Relaxed point defects in Ba2Cu2S3 (C2/m)

Each is one defect in a periodic cell, named by the atoms that it adds and removes. Nearby atoms may have rearranged, and its site needn't be the most stable one. Unless it was free, the lattice is the bulk crystal's, which may come from another functional.

One interstitial N atom (Ba16Cu16NS24, charge -3), relaxed in r2SCAN+rVV10:
57
Lattice="1.047 8.24 -6.2899 1.047 -8.24 -6.2899 -13.7196 0 0.0044" pbc="T T T"
S -11.591 0.138 -12.405
Ba -3.125 0.061 -11.106
Cu 0.263 0.089 -11.072
S -7.544 -0.182 -10.991
S -0.534 -1.994 -10.819
S -0.73 2.111 -10.849
Cu -6.206 1.46 -10.466
N -5.288 2.642 -9.43
Cu -4.368 1.457 -8.401
S -10.045 -1.993 -8.055
Ba -7.066 3.934 -8.087
S -3.031 -4.124 -8.012
S -9.851 2.111 -8.026
S -3.03 -0.185 -7.883
Ba -0.623 -2.081 -7.756
Cu -10.843 0.089 -7.796
Ba -7.454 0.064 -7.768
Cu -10.765 4.128 -7.754
S -2.82 4.439 -7.772
Cu -3.984 -6.121 -7.744
Ba -0.631 -6.125 -7.702
Ba -7.604 -4.084 -7.727
Cu -10.947 -4.044 -7.683
Ba -0.883 2.131 -7.75
Cu -4.014 -2.194 -7.577
Cu -3.861 6.367 -7.618
S -5.857 -6.235 -6.569
S 1.011 0.136 -6.465
S 1.054 4.112 -6.404
S -5.785 6.182 -6.361
S -12.681 -4.125 -6.181
S -5.842 -2.059 -6.226
S -5.771 2.006 -6.013
Cu -7.768 -1.883 -4.977
Cu -7.614 6.046 -5.009
Cu -0.665 0.065 -4.881
Ba -10.991 2.114 -4.883
Ba -4.024 4.159 -4.86
Cu -0.676 4.195 -4.894
Ba -10.746 -6.11 -4.834
Cu -0.863 -4.111 -4.831
S -8.81 -3.809 -4.814
Ba -11.152 -1.906 -4.794
Ba -4.006 -0.047 -4.805
Cu -7.644 2.117 -4.838
Ba -11.004 6.158 -4.826
S -8.656 0.108 -4.61
S -8.596 4.115 -4.575
Ba -4.566 -4.304 -4.493
S -1.548 -1.998 -4.549
S -1.56 2.112 -4.518
S -11.114 2.112 -1.778
S -11.129 -1.998 -1.747
S -4.016 0.114 -1.688
Ba -1.52 -1.901 -1.5
Ba -8.669 -0.047 -1.493
Cu -12.01 0.065 -1.409

One interstitial N atom (Ba16Cu16NS24, charge -1, atomic moments summing to 1.7 μB), loosely relaxed in r2SCAN+rVV10:
57
Lattice="1.047 8.24 -6.2899 1.047 -8.24 -6.2899 -13.7196 0 0.0044" pbc="T T T"
S -11.609 0.042 -12.53
Ba -3.121 0.044 -11.063
Cu 0.282 0.026 -11.124
S -7.461 -0.021 -10.928
S -0.669 2.067 -10.856
S -0.594 -2.026 -10.848
Cu -6.18 1.95 -10.764
N -5.289 2.847 -9.437
Cu -4.4 1.945 -8.114
S -3.106 -4.11 -7.962
S -9.989 -2.03 -8.027
S -9.913 2.066 -8.019
Ba -7.308 4.068 -7.978
S -3.117 -0.019 -7.942
Ba -7.556 -4.1 -7.779
Ba -7.462 0.044 -7.811
S -2.96 4.214 -7.794
Ba -0.588 6.23 -7.774
Cu -3.99 -6.163 -7.674
Ba -0.659 -6.159 -7.728
Cu -10.889 -4.086 -7.702
Cu -4.014 -2.077 -7.676
Ba -0.676 -2.06 -7.749
Cu -10.861 0.024 -7.744
Ba -0.737 2.086 -7.739
Cu -10.794 4.113 -7.743
Cu -3.922 6.233 -7.634
S -5.856 -6.187 -6.397
S 1.027 -4.115 -6.253
S -5.829 -2.052 -6.274
S 1.029 0.041 -6.341
S -12.652 4.126 -6.331
S -5.798 6.188 -6.312
S -5.774 2.052 -6.19
Cu -7.706 -2.009 -4.95
Cu -0.746 0 -4.853
Ba -10.968 2.081 -4.857
Cu -7.638 2.075 -4.907
Cu -0.737 4.162 -4.888
Cu -7.604 6.16 -4.9
Ba -10.888 -6.156 -4.846
Cu -0.834 -4.127 -4.841
S -8.665 -4.029 -4.791
Ba -11.037 -2.014 -4.81
Ba -4.062 -0.009 -4.812
Ba -4.072 4.142 -4.805
Ba -10.949 6.181 -4.836
Ba -4.319 -4.169 -4.607
S -1.662 -2.058 -4.574
S -8.56 0.037 -4.623
S -8.518 4.129 -4.622
S -1.608 2.078 -4.541
S -11.067 2.073 -1.755
S -11.011 -2.059 -1.722
S -4.115 0.038 -1.673
Ba -8.612 -0.009 -1.481
Cu -11.932 -0.003 -1.438

One interstitial N atom (Ba16Cu16NS24, charge +1, atomic moments summing to 1.6 μB), loosely relaxed in r2SCAN+rVV10:
57
Lattice="1.047 8.24 -6.2899 1.047 -8.24 -6.2899 -13.7196 0 0.0044" pbc="T T T"
Cu 0.305 -0.041 -11.183
Ba -3.032 -0.008 -11.102
Ba -10.125 1.985 -11.02
S -0.593 -2.084 -10.888
S -7.64 -0.057 -10.93
S -0.525 2.047 -10.907
S -3.189 -4.133 -8
S -3.179 0.011 -7.999
S -3.215 4.127 -8.025
Ba -7.326 -4.159 -7.917
S -9.906 2.019 -7.949
Ba -0.662 -6.185 -7.79
S -9.797 -2.102 -7.833
Ba -0.689 -2.077 -7.792
Ba -7.44 0.012 -7.84
Ba -0.732 2.081 -7.807
Ba -0.739 6.189 -7.795
Cu -4.101 -6.185 -7.701
Cu -4.027 -2.046 -7.708
Cu -10.761 -0.073 -7.658
Cu -4.086 2.065 -7.688
Cu -10.854 4.056 -7.702
Cu -4.095 6.185 -7.695
Ba -7.529 4.11 -7.65
Cu -10.386 -4.249 -7.152
S -12.595 -4.109 -6.383
S 1.017 0.049 -6.447
S 1.003 4.15 -6.402
S -5.853 -6.204 -6.204
S -5.808 -2.092 -6.246
S -5.819 2.024 -6.196
S -5.835 6.182 -6.2
N -8.961 -4.75 -5.67
Cu -7.923 -6.343 -5.353
Cu -7.666 -1.802 -5.034
Cu -0.641 -4.151 -4.916
Cu -0.722 -0.003 -4.941
Cu -7.703 2.125 -4.923
Cu -0.748 4.107 -4.94
Cu -7.719 6.186 -4.911
Ba -4.032 -4.135 -4.831
Ba -4.054 -0.019 -4.811
Ba -11.085 2.089 -4.84
Ba -4.083 4.108 -4.814
Ba -11.206 -1.944 -4.729
S -8.652 0.123 -4.653
S -8.637 4.143 -4.658
Ba -11.09 6.148 -4.732
S -1.547 -2.087 -4.605
S -1.615 2.046 -4.605
S -8.579 -3.709 -4.435
S -10.98 1.913 -1.795
S -10.992 -2.128 -1.654
S -4.253 0.009 -1.718
Ba -8.534 -0.081 -1.586
Cu -11.896 -0.076 -1.397
S -0.025 -0.048 -0.066

One interstitial N atom (Ba16Cu16NS24, charge +3), loosely relaxed in r2SCAN+rVV10:
57
Lattice="1.047 8.24 -6.2899 1.047 -8.24 -6.2899 -13.7196 0 0.0044" pbc="T T T"
Cu 0.363 -0.058 -11.198
Ba -3.04 -0.001 -11.139
S -7.77 -0.071 -11.043
Ba -10.141 -2.107 -10.945
S -0.49 -2.094 -10.886
Ba -10.33 2 -10.945
S -0.435 2.032 -10.882
S -3.276 -4.15 -8
Ba -7.248 -4.121 -7.962
S -3.215 0.03 -8.033
Ba -7.36 0.067 -7.972
S -3.215 4.121 -8.011
S -9.944 2.024 -7.882
Ba -0.779 -6.197 -7.777
S -9.704 -2.075 -7.792
Ba -0.71 -2.077 -7.781
Cu -4.031 -2.031 -7.778
Ba -0.711 2.044 -7.785
Ba -0.739 6.159 -7.831
Cu -4.229 -6.2 -7.669
Cu -4.091 2.072 -7.681
Cu -10.858 4.058 -7.662
Ba -7.524 4.072 -7.663
Cu -4.111 6.168 -7.686
Cu -10.699 -0.076 -7.566
Cu -10.345 -4.191 -7.07
S -12.614 -4.134 -6.497
S -12.647 -0.003 -6.385
S 1.003 4.121 -6.384
S -5.768 -2.026 -6.282
S -5.997 -6.218 -6.159
S -5.805 2.018 -6.178
S -5.832 6.112 -6.148
Cu -8.287 -6.32 -5.678
N -9.161 -4.602 -5.428
Cu -7.657 -1.679 -5.167
Cu -0.637 -4.144 -4.964
Cu -7.78 6.219 -4.996
Cu -0.66 -0.069 -4.9
Cu -7.687 2.194 -4.945
Cu -0.734 4.078 -4.905
Ba -4.101 -4.168 -4.838
Ba -11.098 -2.076 -4.773
Ba -4.009 -0.015 -4.814
Ba -4.042 4.089 -4.807
S -8.645 0.207 -4.726
Ba -11.153 2.085 -4.682
S -8.698 4.166 -4.696
S -1.556 -2.118 -4.639
S -1.505 1.997 -4.579
S -8.266 -3.632 -4.444
S -11.028 -2.152 -1.67
Ba -8.349 -0.144 -1.663
S -4.336 0.002 -1.728
S -10.779 1.912 -1.558
Cu -11.755 -0.082 -1.284
S -0.011 -0.053 -0.152

One interstitial N atom (Ba16Cu16NS24, charge -2, atomic moments summing to 0.8 μB), relaxed in r2SCAN+rVV10:
57
Lattice="1.047 8.24 -6.2899 1.047 -8.24 -6.2899 -13.7196 0 0.0044" pbc="T T T"
S -11.597 0.111 -12.433
Ba -3.091 0.02 -11.051
Cu 0.266 0.077 -11.08
S -7.53 -0.135 -10.989
S -0.555 -2.005 -10.82
S -0.718 2.103 -10.848
Cu -6.12 1.56 -10.628
N -5.289 2.655 -9.439
Cu -4.456 1.562 -8.248
S -10.025 -2.005 -8.055
Ba -7.183 4.024 -8.108
S -3.1 -4.131 -7.983
S -9.86 2.102 -8.028
S -3.05 -0.136 -7.885
Ba -7.486 0.018 -7.823
Cu -10.845 0.077 -7.792
Cu -10.784 4.122 -7.758
Ba -0.652 -6.135 -7.702
Cu -10.902 -4.062 -7.681
Ba -7.57 -4.099 -7.728
Ba -0.643 -2.079 -7.747
Ba -0.835 2.126 -7.739
S -2.832 4.401 -7.748
Cu -4.019 -6.133 -7.631
Cu -4.012 -2.144 -7.613
Cu -3.879 6.333 -7.597
S -5.889 -6.229 -6.369
S 1.018 0.112 -6.439
S 1.053 4.125 -6.379
S -5.796 6.178 -6.344
S -12.679 -4.117 -6.202
S -5.835 -2.064 -6.239
S -5.737 2.012 -6.218
Cu -7.753 -1.908 -4.985
Cu -7.606 2.106 -4.953
Cu -7.617 6.095 -4.968
Cu -0.698 0.042 -4.893
Ba -10.972 2.105 -4.883
Ba -4.058 4.142 -4.856
Cu -0.726 4.178 -4.898
Ba -10.79 -6.116 -4.845
Cu -0.844 -4.115 -4.826
S -8.798 -3.841 -4.836
Ba -11.118 -1.919 -4.796
Ba -4.042 -0.031 -4.805
Ba -10.981 6.162 -4.836
S -1.603 -2.022 -4.564
S -8.596 0.106 -4.621
S -8.526 4.107 -4.6
Ba -4.441 -4.216 -4.479
S -1.594 2.095 -4.523
S -11.082 2.092 -1.771
S -11.071 -2.025 -1.731
S -4.077 0.106 -1.673
Ba -1.557 -1.916 -1.5
Ba -8.634 -0.032 -1.49
Cu -11.977 0.037 -1.401

One interstitial N atom (Ba16Cu16NS24, atomic moments summing to 0.8 μB), loosely relaxed in r2SCAN+rVV10:
57
Lattice="1.047 8.24 -6.2899 1.047 -8.24 -6.2899 -13.7196 0 0.0044" pbc="T T T"
Ba -3.037 -0.033 -11.112
Cu 0.288 -0.026 -11.146
S -0.623 -2.087 -10.882
S -7.468 -0.036 -10.869
S -0.601 2.029 -10.872
S -2.984 -4.235 -7.983
S -10.081 -2.063 -7.983
S -2.957 -0.016 -8.012
S -10.111 2.079 -7.999
S -3.124 4.053 -8
Cu -3.689 -2.149 -7.938
Ba -0.639 -6.274 -7.766
Ba -0.509 -2.086 -7.784
Ba -7.757 0.084 -7.79
Ba -0.631 2.062 -7.766
Ba -0.702 6.119 -7.756
Cu -4.011 -6.228 -7.67
Cu -10.873 -4.159 -7.692
Cu -10.976 0 -7.712
Cu -4.001 1.972 -7.703
Cu -10.956 4.146 -7.721
Ba -7.586 4.113 -7.683
Cu -4.026 6.118 -7.723
Ba -7.516 -4.037 -7.628
S -5.537 -1.704 -6.882
S -5.826 -6.209 -6.273
S -12.671 -4.194 -6.255
S -5.827 2.01 -6.316
S -5.822 6.158 -6.285
S 1.047 8.147 -6.283
S 1.033 0.012 -6.202
S 1.033 4.101 -6.22
N -6.179 -2.687 -5.701
Cu -0.769 -4.149 -4.85
Ba -11.003 -6.266 -4.804
Cu -7.635 -6.199 -4.846
Ba -4.115 -4.093 -4.838
Ba -11.013 -2.098 -4.779
Ba -4.137 -0.078 -4.785
Cu -0.813 -0.019 -4.844
Cu -7.582 2.014 -4.834
Ba -10.934 2.057 -4.769
Ba -4.112 4.092 -4.827
Cu -0.793 4.085 -4.835
Ba -10.92 6.13 -4.8
Cu -7.599 6.136 -4.823
Cu -7.673 -2.136 -4.687
S -1.652 -2.091 -4.583
S -8.498 -0.055 -4.584
S -1.711 2.03 -4.587
S -8.634 -4.208 -4.495
S -8.482 4.069 -4.502
S -11.045 -2.072 -1.688
S -4.168 -0.052 -1.683
S -11.006 2.043 -1.672
Cu -11.922 -0.005 -1.427
Ba -8.584 -0.025 -1.445

One interstitial N atom (Ba16Cu16NS24, charge +2, atomic moments summing to 0.7 μB), loosely relaxed in r2SCAN+rVV10:
57
Lattice="1.047 8.24 -6.2899 1.047 -8.24 -6.2899 -13.7196 0 0.0044" pbc="T T T"
Cu 0.313 -0.055 -11.183
Ba -3.042 -0.016 -11.102
Ba -10.142 1.976 -11.014
S -0.526 -2.099 -10.884
S -7.652 -0.06 -10.95
S -0.491 2.035 -10.914
S -3.2 -4.13 -8.006
S -3.184 0.018 -8.006
S -3.216 4.131 -8.025
Ba -7.324 -4.149 -7.923
Ba -7.432 0.013 -7.862
S -9.935 2.031 -7.946
Ba -0.672 -6.183 -7.796
S -9.784 -2.097 -7.807
Ba -0.699 -2.071 -7.789
Ba -0.737 2.078 -7.82
Ba -0.741 6.182 -7.817
Cu -4.096 -6.187 -7.694
Cu -4.04 -2.036 -7.738
Cu -10.751 -0.065 -7.661
Cu -4.086 2.07 -7.681
Cu -10.862 4.059 -7.693
Cu -4.1 6.184 -7.694
Ba -7.503 4.102 -7.644
Cu -10.385 -4.242 -7.131
S 1.027 0.055 -6.469
S -12.598 -4.108 -6.392
S 1 4.148 -6.397
S -5.803 -2.094 -6.252
S -5.86 -6.199 -6.202
S -5.819 2.01 -6.19
S -5.838 6.18 -6.192
N -8.967 -4.741 -5.648
Cu -7.932 -6.339 -5.352
Cu -7.657 -1.784 -5.051
Cu -0.634 -4.153 -4.913
Cu -0.679 -0.007 -4.936
Cu -7.708 2.128 -4.927
Cu -0.741 4.089 -4.926
Cu -7.718 6.185 -4.904
Ba -4.027 -4.132 -4.836
Ba -4.042 -0.028 -4.814
Ba -11.098 2.089 -4.824
Ba -4.091 4.109 -4.814
Ba -11.231 -1.93 -4.75
S -8.651 4.143 -4.665
Ba -11.109 6.146 -4.693
S -1.529 -2.085 -4.615
S -8.656 0.126 -4.647
S -1.569 2.033 -4.605
S -8.579 -3.681 -4.435
S -11.004 1.905 -1.771
S -11.055 -2.134 -1.663
S -4.256 0.004 -1.716
Ba -8.512 -0.079 -1.58
Cu -11.901 -0.085 -1.39
S -0.029 -0.056 -0.073
